Relaxed crystal structures

PrPtSi (I41md), relaxed in r2SCAN:
{"group": "I4_1md", "cell": {"a": 4.241, "c": 14.456}, "sites": [["Pr", "4a", 0, 0, 0], ["Pt", "4a", 0, 0, 0.4123], ["Si", "4a", 0, 0, 0.5807]]}

LaZn3Si (I4mm), relaxed in PBEsol:
{"group": "I4mm", "cell": {"a": 4.15, "c": 10.557}, "sites": [["La", "2a", 0, 0, 0], ["Zn", "2a", 0, 0, 0.378], ["Zn", "4b", 0, 0.5, 0.2452], ["Si", "2a", 0, 0, 0.6075]]}
